Relaxed structures from a DFT study of randomly placed interstitial N atoms in NiSi (Pnma); 12.0 per 100 lattice sites

They can include metastable forms, forms that only their symmetry keeps from distorting, and reference structures, such as a clean host or a free molecule. Many lattices were held, and may come from another functional. Learned potentials proposed many of the starting structures, and made any amorphous part.

A periodic cell (23 N, 96 Ni and 96 Si atoms), relaxed in PBEsol with the lattice free:
215
Lattice="0.0099 7.4206 -10.9259 -10.1511 -7.3566 -5.4137 -10.169 7.3648 5.4372" pbc="T T T"
Ni -10.226 -0.553 -14.787
Si -11.825 0.964 -14.224
Si -13.407 2.771 -13.138
Si -8.206 2.805 -13.043
N -9.925 2.717 -12.859
Ni -4.924 4.808 -12.716
Ni -10.094 0.703 -12.451
Ni -10.064 4.625 -12.532
Ni -15.091 4.934 -12.504
Ni -12.539 0.939 -12.051
Ni -12.554 4.627 -12.086
Ni -7.477 1.045 -11.919
Ni -7.494 4.554 -11.883
Si -15.666 2.908 -11.57
Si -11.077 2.72 -11.491
Si -5.66 6.52 -11.522
Si -11.163 6.581 -11.471
Si -10.996 -1.05 -11.407
Si -6.017 2.797 -11.418
Si -4.161 4.641 -10.421
Si -14.528 5.105 -10.398
Si -9.247 -2.78 -10.315
Si -9.229 0.873 -10.286
Si -9.332 4.558 -10.278
N -12.914 0.805 -10.124
N -12.893 4.614 -10.136
Ni -2.638 6.561 -10.022
Ni -12.84 2.708 -9.862
Ni -7.732 2.765 -9.928
Ni -12.675 -1.188 -9.767
Ni -17.887 6.618 -9.847
Ni -7.704 -0.996 -9.712
Ni -7.767 6.27 -9.706
Ni -12.729 6.725 -9.653
Ni -10.275 2.701 -9.302
Ni -5.135 2.805 -9.304
Ni -10.249 6.513 -9.293
Ni -15.279 6.929 -9.27
Ni -10.191 -4.571 -9.196
Ni -10.212 -0.979 -9.236
Ni -5.145 6.266 -9.248
Ni -15.37 2.735 -9.147
N -5.317 8.287 -9.064
N -15.533 4.627 -9.045
Si -17.266 4.637 -8.897
Si -1.866 4.668 -8.901
Si -6.7 1.015 -8.752
Si -11.689 4.628 -8.811
Si -7.049 8.288 -8.839
Si -11.733 0.845 -8.748
Si -6.723 4.495 -8.708
Si -16.957 8.365 -8.709
Si -11.736 -2.842 -8.586
Si -11.674 8.363 -8.595
Si -3.329 6.411 -7.753
Si -8.572 2.737 -7.743
Si -3.417 2.795 -7.744
Si -13.541 -1.07 -7.597
Si -13.505 2.646 -7.628
Si -8.582 6.343 -7.639
Si -18.716 6.539 -7.624
Si -13.633 6.495 -7.565
Si -8.438 10.286 -7.588
Si -8.159 -0.922 -7.529
Si -13.282 10.123 -7.418
N -9.881 -0.936 -7.326
Ni -4.908 4.546 -7.312
N -15.018 10.174 -7.32
Ni -15.028 4.523 -7.162
Ni -4.893 8.262 -7.156
Ni -10.04 -2.952 -7.065
Ni -15.054 0.864 -7.137
Ni -10.061 1.09 -7.075
Ni -10.115 4.554 -7.121
Ni -15.112 8.196 -7.063
Ni -9.957 8.353 -7.144
Ni -4.997 1.226 -7.01
Ni -10.025 11.964 -7.015
Ni -12.582 4.4 -6.671
Ni -7.549 12.396 -6.678
Ni -12.578 0.808 -6.574
Ni -7.448 1.045 -6.58
Ni -17.666 4.595 -6.639
Ni -2.374 4.606 -6.643
Ni -7.662 4.375 -6.546
Ni -7.486 8.374 -6.533
Ni -12.547 12.128 -6.484
Ni -12.575 -2.775 -6.372
Ni -7.487 -2.825 -6.404
N -17.536 2.72 -6.254
N -7.437 6.438 -6.256
Ni -12.502 8.385 -6.333
Si -5.703 6.268 -6.154
N -17.534 6.448 -6.214
N -12.507 6.383 -6.177
N -7.266 10.304 -6.193
Si -10.769 6.482 -6.087
Si -11.073 -4.615 -5.957
Si -11.067 -0.951 -5.997
Si -6.034 -0.921 -5.973
Si -15.82 2.694 -6.015
Si -11.117 2.724 -6.002
Si -15.805 6.371 -6.019
Si -10.968 10.153 -5.98
Si -5.956 2.975 -5.939
Si -4.068 4.546 -5.069
Si -9.271 -6.3 -4.951
Si -14.272 0.915 -4.964
Si -4.448 8.168 -5.031
Si -9.207 12.245 -4.988
Si -9.209 -2.828 -4.887
Si -14.311 4.512 -4.942
Si -9.394 4.506 -4.891
Si -9.366 8.363 -4.913
Si -14.253 -2.663 -4.84
Si -9.457 0.913 -4.843
Si -4.562 1.068 -4.772
Si -14.403 8.304 -4.815
N -7.731 1.018 -4.661
N -2.828 1.014 -4.602
Ni -12.808 10.19 -4.559
Ni -12.827 2.716 -4.48
Ni -12.801 -4.627 -4.442
Ni -7.694 -4.597 -4.358
Ni -12.74 -0.855 -4.41
Ni -17.867 2.79 -4.352
Ni -2.537 2.972 -4.448
Ni -7.77 6.121 -4.373
Ni -7.823 10.008 -4.353
Ni -7.755 -1.078 -4.28
Ni -7.684 3.08 -4.287
Ni -12.872 6.614 -4.272
Ni -10.288 -1.048 -3.872
Ni -5.103 6.097 -3.854
Ni -15.377 6.307 -3.857
Ni -10.292 -4.527 -3.807
Ni -5.265 -0.878 -3.752
Ni -10.294 2.636 -3.768
Ni -15.31 2.728 -3.779
Ni -10.276 6.622 -3.85
Ni -10.319 10.094 -3.754
Ni -15.237 -0.654 -3.724
Ni -5.157 2.979 -3.679
N -5.402 8.161 -3.585
N -10.301 12.131 -3.595
N -15.415 -2.688 -3.479
Si -11.921 -2.758 -3.352
N -10.481 4.629 -3.438
Si -7.122 8.074 -3.399
Si -11.817 0.987 -3.255
Si -1.613 1.057 -3.269
Si -12.206 4.612 -3.331
Si -11.835 8.395 -3.293
Si -6.8 -2.778 -3.203
Si -16.844 0.989 -3.232
Si -6.683 1.134 -3.231
Si -16.853 4.504 -3.207
Si -6.73 4.643 -3.029
Si -13.47 -0.803 -2.168
Si -3.458 -0.827 -2.182
Si -18.673 2.785 -2.191
Si -13.595 2.753 -2.186
Si -3.469 2.892 -2.151
Si -8.588 6.359 -2.188
Si -8.544 10.017 -2.217
Si -8.298 -0.807 -2.146
Si -8.563 2.906 -2.132
Si -13.37 6.573 -2.083
N -9.999 -0.891 -1.905
N -15.093 6.501 -1.92
Ni -15.142 0.993 -1.707
Ni -4.989 1.048 -1.66
Ni -10.134 8.364 -1.734
Ni -10.001 11.896 -1.705
Ni -10.071 1.157 -1.622
Ni -15.163 4.38 -1.586
Ni -10.09 4.639 -1.497
Ni -5.016 4.679 -1.526
Ni -7.602 8.067 -1.177
Ni -2.501 1.011 -1.144
Ni -7.555 1.218 -1.108
Ni -12.582 4.637 -1.111
Ni -12.625 8.475 -1.065
Ni -12.576 0.994 -1.032
Ni -17.725 1.07 -0.991
Ni -7.578 4.668 -0.853
N -7.399 -0.832 -0.647
Si -11.028 6.575 -0.61
Si -10.988 10.204 -0.564
Si -16.209 -0.684 -0.54
Si -16.124 2.692 -0.458
Si -11.097 2.762 -0.462
Si -6.028 2.853 -0.526
Si -6.004 6.526 -0.515
Si -4.133 0.934 0.508
Si -14.26 1.03 0.46
Si -9.299 8.372 0.46
Si -9.279 1.02 0.59
Si -9.302 4.693 0.593
Si -14.695 4.547 0.659
N -12.96 4.578 0.798
Ni -12.826 6.505 0.953
Ni -7.745 6.632 0.991
Ni -7.751 2.816 1.109
Ni -12.729 2.567 1.251
Ni -10.276 6.759 1.606
Ni -15.343 2.614 1.718
Ni -10.221 2.693 1.786
Ni -5.17 2.768 1.773
N -10.366 4.748 1.993
Si -7.006 4.78 2.03
Si -12.046 4.627 2.295
Si -8.53 6.709 3.185
Ni -10.12 8.358 3.701
Si -11.068 6.583 4.813

A periodic cell (23 N, 96 Ni and 96 Si atoms), relaxed in PBEsol with the lattice free:
215
Lattice="0.0021 -0.0896 -10.9731 -10.1256 -11.0473 -0.0844 -10.1157 11.036 0.088" pbc="T T T"
Si -14.191 -6.543 -10.601
Si -9.224 -6.687 -10.477
Si -4.161 0.93 -10.455
Si -14.332 4.273 -10.492
Si -9.628 4.526 -10.486
Si -4.262 -2.854 -10.379
Si -19.317 0.771 -10.444
Si -14.294 0.798 -10.392
Si -9.521 0.867 -10.381
Si -9.172 8.313 -10.387
Si -9.25 -2.907 -10.28
Si -14.411 -2.844 -10.314
N -7.918 4.59 -10.301
N -7.786 0.785 -10.249
Ni -7.698 -8.434 -10.016
Ni -2.647 -0.971 -10.032
Ni -7.681 2.697 -9.985
Ni -2.585 2.705 -9.956
Ni -17.769 -1.036 -9.857
Ni -12.748 -4.476 -9.806
Ni -12.783 -1.111 -9.8
Ni -12.804 2.577 -9.843
Ni -12.761 6.597 -9.79
Ni -7.599 6.612 -9.835
Ni -7.675 -4.589 -9.738
Ni -7.682 -1.233 -9.737
Ni -10.231 -8.537 -9.457
Ni -15.266 -4.887 -9.466
Ni -5.159 -4.95 -9.454
Ni -5.133 -0.932 -9.382
Ni -5.153 2.807 -9.414
Ni -10.172 -4.826 -9.316
Ni -10.248 -1.026 -9.25
Ni -15.328 2.559 -9.301
Ni -10.309 2.567 -9.288
Ni -10.188 6.634 -9.347
Ni -15.263 -1.009 -9.197
Ni -10.175 10.074 -9.189
Si -6.768 -6.594 -8.956
N -10.489 4.603 -8.953
Si -11.735 -6.477 -8.876
Si -6.617 0.818 -8.869
Si -1.656 0.76 -8.852
Si -6.774 4.577 -8.887
Si -6.52 -2.851 -8.8
Si -16.691 -2.822 -8.757
Si -16.846 0.763 -8.817
Si -12.222 4.558 -8.804
Si -11.686 -2.82 -8.667
Si -11.823 0.765 -8.736
Si -11.735 8.333 -8.719
Si -8.224 -8.401 -7.805
Si -3.428 -0.99 -7.782
Si -18.68 -1.069 -7.654
Si -3.072 2.646 -7.749
Si -8.618 2.727 -7.737
Si -8.503 6.425 -7.697
N -9.933 -8.268 -7.586
N -14.961 -4.597 -7.553
Si -13.221 -4.601 -7.613
Si -8.554 -4.619 -7.635
Si -13.537 -1.029 -7.64
Si -8.571 -0.929 -7.632
Si -13.158 6.515 -7.574
N -4.789 -4.624 -7.55
Si -13.197 2.632 -7.519
N -4.796 2.662 -7.525
N -14.942 2.705 -7.413
Ni -10.036 -10.37 -7.18
Ni -15.069 0.734 -7.24
Ni -10.07 0.857 -7.245
Ni -10.018 -2.728 -7.123
Ni -4.93 -2.673 -7.125
Ni -4.924 0.69 -7.122
Ni -4.971 4.542 -7.131
Ni -15.064 4.56 -7.14
Ni -10.062 8.167 -7.137
Ni -10.021 -6.26 -7.022
Ni -15.043 -2.686 -6.966
Ni -10.004 4.655 -7.037
Ni -7.558 1.065 -6.785
Ni -12.459 -6.574 -6.71
Ni -7.461 -6.629 -6.741
Ni -7.512 4.483 -6.728
Ni -7.508 -2.778 -6.557
Ni -2.352 0.762 -6.647
Ni -17.611 0.893 -6.586
Ni -2.43 -2.692 -6.493
Ni -12.529 0.753 -6.473
Ni -12.497 4.581 -6.466
Ni -7.516 8.016 -6.517
Ni -12.499 -2.74 -6.415
Si -11.021 -8.376 -6.216
N -7.384 -4.658 -6.211
N -17.565 -1.086 -6.232
N -7.452 -0.88 -6.195
Si -16.144 2.633 -6.054
Si -5.993 2.634 -6.147
Si -10.943 2.69 -6.067
Si -6.042 6.376 -6.075
Si -5.678 -4.605 -5.978
Si -11.001 -4.508 -5.989
Si -5.731 -1.028 -5.976
Si -15.852 -0.901 -5.991
Si -10.961 -0.92 -5.974
Si -11.043 6.442 -5.893
Si -10.939 9.944 -5.946
Si -9.19 0.935 -5.029
Si -9.066 -6.431 -4.943
Si -4.107 -2.816 -4.87
Si -9.282 -2.7 -4.853
Si -19.341 0.826 -4.95
Si -4.536 0.827 -4.869
Si -14.209 0.896 -4.949
Si -14.222 4.564 -4.86
Si -4.512 4.551 -4.908
Si -9.277 8.121 -4.907
N -12.911 -6.4 -4.84
Si -14.196 -2.667 -4.826
N -2.804 0.81 -4.758
Si -9.513 4.606 -4.844
N -7.773 4.642 -4.783
Ni -12.732 2.73 -4.604
Ni -7.666 -8.379 -4.531
Ni -7.721 2.617 -4.539
Ni -2.665 2.732 -4.518
Ni -12.723 -4.368 -4.273
Ni -2.595 -1.174 -4.289
Ni -7.719 -1.048 -4.276
Ni -12.664 -0.901 -4.309
Ni -17.781 -0.769 -4.333
Ni -12.721 6.369 -4.286
Ni -7.724 6.607 -4.282
Ni -7.716 -4.625 -4.245
Ni -10.186 -8.351 -4.023
Ni -15.332 -4.685 -4.013
Ni -15.266 2.718 -3.926
Ni -5.264 2.706 -3.885
Ni -5.128 -4.675 -3.823
Ni -10.219 -4.425 -3.78
Ni -5.216 -1.08 -3.793
Ni -15.23 -0.71 -3.79
Ni -10.198 -0.743 -3.836
Ni -10.219 2.694 -3.843
Ni -10.122 9.864 -3.783
N -10.37 -10.236 -3.635
N -10.274 -6.468 -3.62
Ni -10.274 6.397 -3.594
Si -6.734 -6.567 -3.393
Si -11.972 -6.376 -3.351
N -15.344 -2.749 -3.443
Si -17.066 -2.694 -3.275
Si -11.787 1.024 -3.328
Si -6.82 0.956 -3.319
Si -11.779 4.452 -3.28
Si -6.675 4.597 -3.346
Si -6.708 -2.864 -3.206
Si -11.687 -2.703 -3.237
Si -16.8 0.943 -3.209
Si -1.926 0.892 -3.223
Si -11.713 8.197 -3.142
Si -13.642 2.673 -2.366
Si -8.433 -8.421 -2.278
Si -8.547 2.734 -2.284
Si -3.562 2.749 -2.269
Si -13.674 -4.539 -2.154
Si -18.543 -0.923 -2.16
Si -13.541 -0.814 -2.154
Si -8.503 -4.651 -2.106
Si -8.114 -0.943 -2.107
Si -13.577 6.311 -2.116
Si -8.465 6.478 -2.112
Si -3.17 -1.01 -2.03
N -9.832 -0.963 -1.928
N -4.903 -0.93 -1.897
Ni -15.132 4.432 -1.778
Ni -4.981 4.703 -1.765
Ni -10 -10.158 -1.724
Ni -9.969 -6.579 -1.69
Ni -4.915 -2.962 -1.681
Ni -10.057 1.084 -1.679
Ni -4.994 1.092 -1.733
Ni -10.018 4.547 -1.735
Ni -15.142 0.863 -1.644
Ni -9.999 8.401 -1.627
Ni -9.998 -2.97 -1.543
Ni -15.059 -2.611 -1.54
Ni -12.584 -6.713 -1.274
Ni -7.513 -6.724 -1.188
Ni -7.488 4.495 -1.235
Ni -2.453 0.963 -1.071
Ni -12.654 1.137 -1.118
Ni -7.452 1.053 -1.15
Ni -12.661 4.258 -1.13
Ni -17.594 -2.77 -1.049
Ni -12.567 -2.754 -1.019
Ni -17.623 0.851 -0.97
Ni -7.425 -2.715 -0.923
Ni -12.549 8.29 -0.858
N -12.513 -4.684 -0.743
N -7.397 -4.742 -0.693
N -12.417 -0.851 -0.737
N -12.466 6.239 -0.695
Si -10.743 6.534 -0.656
Si -11.006 -8.362 -0.618
Si -5.66 -4.776 -0.648
Si -16.032 -4.563 -0.637
Si -5.858 2.855 -0.633
Si -10.779 -4.754 -0.525
Si -6.038 -0.886 -0.528
Si -0.88 -0.907 -0.506
Si -16.109 2.656 -0.531
Si -11.075 2.732 -0.549
Si -10.733 -1.016 -0.436
Si -16.105 -0.898 -0.449

A periodic cell (23 N, 96 Ni and 96 Si atoms), relaxed in PBEsol with the lattice free:
215
Lattice="5.0924 -0.1019 -10.9899 10.1734 7.3717 5.5546 5.0992 -14.6606 -0.1273" pbc="T T T"
Si 11.136 -13.873 -10.518
Si 6.029 -2.786 -10.462
N 7.398 -6.433 -10.347
Ni 7.537 -8.437 -9.954
Ni 7.553 -1.071 -9.968
Ni 7.544 -4.445 -9.88
Ni 9.953 -11.987 -9.507
Ni 10.054 -8.128 -9.479
Ni 10.047 -4.756 -9.338
Ni 5.044 -0.865 -9.277
Si 8.384 -10.185 -8.883
Si 8.438 -6.45 -8.892
Si 8.494 0.698 -8.817
Si 8.524 -2.797 -8.747
Si 12.097 -12.102 -7.847
Si 6.746 -8.265 -7.73
Si 12.119 -8.199 -7.712
Si 6.67 -4.627 -7.713
Si 6.765 -1.082 -7.729
N 10.398 -12.075 -7.591
N 10.377 -8.301 -7.578
Si 12.141 -4.6 -7.614
Si 12.145 -1.161 -7.633
N 10.414 -1.104 -7.524
Ni 15.415 -6.515 -7.384
N 10.408 -4.617 -7.425
N 10.458 2.593 -7.425
Ni 10.233 -10.166 -7.298
Ni 15.327 -9.95 -7.281
Ni 10.172 -6.462 -7.182
Ni 5.182 -2.766 -7.138
Ni 5.121 0.492 -7.081
Ni 10.245 0.703 -7.098
Ni 10.128 -2.836 -6.861
Ni 12.811 -10.058 -6.734
Ni 7.679 -10.005 -6.656
Ni 7.664 -6.452 -6.65
Ni 7.662 0.541 -6.576
Ni 12.836 0.651 -6.561
Ni 12.948 -6.463 -6.543
Ni 7.644 -2.874 -6.519
Ni 13.052 -2.895 -6.462
Ni 12.801 4.705 -6.526
N 7.812 -12.047 -6.41
N 13.057 2.667 -6.303
N 7.881 2.547 -6.228
Si 14.79 2.742 -6.186
Si 9.488 -12.202 -6.101
Si 9.18 -8.318 -6.135
Si 14.412 -8.278 -6.116
Si 14.569 -4.757 -6.115
Si 9.167 -4.724 -5.977
Si 14.422 -0.945 -6.017
Si 4.078 -1.1 -5.935
Si 9.176 -1.013 -5.91
Si 9.557 2.78 -5.94
Si 14.258 6.398 -5.89
Si 5.944 -10.051 -5.067
Si 16.239 -6.585 -5.101
Si 11.056 -10.09 -5.037
Si 11.201 -6.541 -5.021
Si 6.037 -6.432 -5.019
Si 5.978 -2.836 -4.975
Si 15.862 0.806 -4.973
Si 11.052 4.641 -4.953
Si 16.268 -2.838 -4.887
Si 5.942 0.712 -4.876
Si 10.993 0.818 -4.846
N 12.402 -2.819 -4.66
Ni 12.683 -8.376 -4.621
Ni 7.528 -8.322 -4.564
Si 10.67 -2.834 -4.643
Ni 7.489 -11.88 -4.485
Ni 17.674 -8.311 -4.532
Ni 12.702 -4.856 -4.506
Ni 12.664 -0.693 -4.383
Ni 12.579 2.634 -4.437
Ni 7.549 2.921 -4.356
Ni 17.646 -4.705 -4.299
Ni 7.554 -4.602 -4.34
Ni 7.493 -0.882 -4.304
Ni 2.504 -0.712 -4.268
Ni 10.108 -11.988 -4.006
Ni 4.98 -8.272 -3.968
Ni 10.114 -8.293 -3.983
Ni 15.193 -8.315 -3.856
Ni 15.216 -4.957 -3.942
Ni 10.071 -4.929 -3.902
Ni 5.04 -4.64 -3.87
Ni 15.153 2.592 -3.905
Ni 4.962 -1.18 -3.814
Ni 10.116 2.775 -3.823
Ni 9.994 -0.885 -3.676
Ni 15.166 -0.885 -3.731
N 15.043 -2.925 -3.593
Si 8.577 -10.113 -3.455
N 15.045 4.529 -3.506
Si 8.486 -6.558 -3.412
Si 13.653 -6.605 -3.38
Si 13.68 -10.075 -3.329
Si 18.69 -6.598 -3.35
Si 3.429 -2.913 -3.336
Si 8.49 1.045 -3.304
Si 13.326 4.5 -3.319
Si 8.438 -2.72 -3.241
Si 13.393 -2.617 -3.245
Si 13.666 0.947 -3.234
Si 3.446 0.99 -3.205
Si 11.806 -8.358 -2.408
Si 7.02 -11.933 -2.289
Si 7.023 -8.317 -2.34
Si 16.868 -8.34 -2.286
Si 6.684 2.885 -2.257
Si 12.253 -4.746 -2.207
Si 16.822 -4.688 -2.197
Si 6.702 -4.599 -2.191
Si 11.829 -0.792 -2.195
Si 6.897 -0.721 -2.195
Si 11.818 2.681 -2.249
N 5.297 -11.903 -2.077
N 5.318 -8.145 -2.066
Si 1.785 -0.836 -2.106
N 10.521 -4.606 -2.046
Ni 10.255 -10.064 -1.882
N 5.217 -0.842 -1.913
Ni 5.202 -10.021 -1.77
Ni 10.304 -6.651 -1.806
Ni 10.228 1.004 -1.804
Ni 15.332 -6.421 -1.726
Ni 5.146 -6.183 -1.666
Ni 5.14 -2.92 -1.711
Ni 15.391 -2.695 -1.674
Ni 10.351 -2.559 -1.745
Ni 15.368 0.915 -1.712
Ni 5.166 1.193 -1.665
Ni 10.271 4.529 -1.628
Ni 7.829 -10.114 -1.234
Ni 12.842 -6.716 -1.224
Ni 7.756 -6.58 -1.197
Ni 2.595 -2.839 -1.18
Ni 12.804 -10.068 -1.139
Ni 17.853 -6.716 -1.135
Ni 12.88 -2.739 -1.111
Ni 12.814 0.951 -1.055
Ni 7.629 1.233 -1.105
Ni 12.845 4.396 -1.118
Ni 7.682 -2.746 -1.005
Ni 2.683 0.947 -0.928
N 7.909 -4.64 -0.773
N 7.823 -0.829 -0.706
Si 9.301 -11.856 -0.609
Si 9.271 -8.275 -0.638
Si 14.478 -8.295 -0.645
Si 4.177 -8.181 -0.64
Si 9.614 -4.469 -0.555
Si 14.415 -4.549 -0.585
Si 4.076 -0.976 -0.586
Si 14.384 -0.872 -0.591
Si 9.56 -0.833 -0.609
Si 4.139 -4.542 -0.523
Si 9.251 2.719 -0.545
Si 14.442 2.678 -0.539
Si 11.081 -10.053 0.329
Si 11.104 0.912 0.433
Si 5.634 -9.995 0.541
Si 10.803 -6.493 0.519
Si 16.153 -6.42 0.489
Si 6.067 -6.287 0.465
Si 11.166 -2.654 0.506
N 7.361 -9.993 0.641
N 12.523 -6.287 0.636
Si 5.818 -2.78 0.572
Si 5.928 1.061 0.572
Si 10.829 4.475 0.56
Ni 12.634 -8.318 0.832
N 12.515 4.68 0.81
Ni 12.668 -0.806 0.921
Ni 7.592 -12.067 1.039
Ni 7.583 -7.937 1.049
Ni 12.675 2.588 1.015
Ni 12.668 -4.323 1.14
Ni 7.541 2.695 1.079
Ni 7.519 -4.356 1.159
Ni 7.526 -1.144 1.168
Ni 4.963 -0.834 1.512
Ni 10.094 -8.354 1.563
Ni 15.206 -8.101 1.615
Ni 10.121 -4.533 1.602
Ni 15.136 -4.534 1.557
Ni 10.138 -0.879 1.626
Ni 10.113 2.468 1.64
Ni 4.972 2.98 1.667
Si 13.685 -6.411 2.013
Si 8.477 -9.97 2.053
Si 13.574 -2.578 2.128
N 9.972 4.526 2.098
Si 8.551 -6.267 2.173
Si 8.519 0.797 2.171
Si 13.675 0.94 2.166
Si 8.24 4.657 2.174
Si 8.714 -2.732 2.302
Si 11.809 -8.241 3.093
Si 11.823 -0.838 3.146
Si 7.045 2.684 3.211
Si 11.84 2.666 3.236
Si 11.761 -4.442 3.298
Ni 10.317 0.899 3.729
Ni 15.349 -6.655 3.812
Ni 10.341 -2.675 3.935
Ni 10.29 4.893 3.975
Ni 12.776 -6.528 4.145
Ni 12.797 -2.429 4.32
Ni 12.844 0.861 4.315
N 12.873 -4.49 4.701
Si 14.536 -4.798 4.938
